Relaxed crystal structures

AgCd2AlTe4 (I-42m), relaxed in HSE06:
{"group": "I-42m", "cell": {"a": 6.48, "c": 12.592}, "sites": [["Ag", "2a", 0, 0, 0], ["Cd", "4d", 0, 0.5, 0.25], ["Al", "2b", 0, 0, 0.5], ["Te", "8i", 0.2375, 0.2375, 0.3824]]}
